Relaxed crystal structures

AuVS2 (P63/mmc), relaxed in PBE:
{"group": "P6_3/mmc", "cell": {"a": 3.224, "c": 15.133}, "sites": [["Au", "2a", 0, 0, 0], ["V", "2c", "1/3", "2/3", 0.25], ["S", "4e", 0, 0, 0.1556]]}

LaAuBi (P63/mmc), no spin, relaxed in PBE:
{"group": "P6_3/mmc", "cell": {"a": 4.821, "c": 17.254}, "sites": [["La", "2a", 0, 0, 0], ["La", "2b", 0, 0, 0.25], ["Au", "4f", "1/3", "2/3", 0.166], ["Bi", "4f", "2/3", "1/3", 0.1085]]}

ScAuSn (F-43m), no spin, relaxed in PBE:
{"group": "F-43m", "cell": {"a": 6.512}, "sites": [["Sc", "4a", 0, 0, 0], ["Sn", "4b", 0.5, 0.5, 0.5], ["Au", "4c", 0.25, 0.25, 0.25]]}

Pr3Au3Bi4 (I-43d), no spin, relaxed in PBE:
{"group": "I-43d", "cell": {"a": 10.377}, "sites": [["Pr", "12a", 0.375, 0, 0.25], ["Au", "12b", 0.875, 0, 0.25], ["Bi", "16c", 0.0891, 0.0891, 0.0891]]}

Sc2IrAuSb2 (I-42d), relaxed in PBE:
{"group": "I-42d", "cell": {"a": 6.448, "c": 12.792}, "sites": [["Au", "4a", 0, 0, 0], ["Ir", "4b", 0, 0, 0.5], ["Sb", "8d", 0.2645, 0.25, 0.125], ["Sc", "8d", 0.7421, 0.25, 0.125]]}

Sc2RhAuSb2 (I-42d), relaxed in PBE:
{"group": "I-42d", "cell": {"a": 6.438, "c": 12.751}, "sites": [["Au", "4a", 0, 0, 0], ["Rh", "4b", 0, 0, 0.5], ["Sb", "8d", 0.2639, 0.25, 0.125], ["Sc", "8d", 0.7398, 0.25, 0.125]]}

Lu2RhAuSb2 (I-42d), relaxed in PBE:
{"group": "I-42d", "cell": {"a": 6.588, "c": 13.055}, "sites": [["Au", "4a", 0, 0, 0], ["Rh", "4b", 0, 0, 0.5], ["Sb", "8d", 0.265, 0.25, 0.125], ["Lu", "8d", 0.7423, 0.25, 0.125]]}
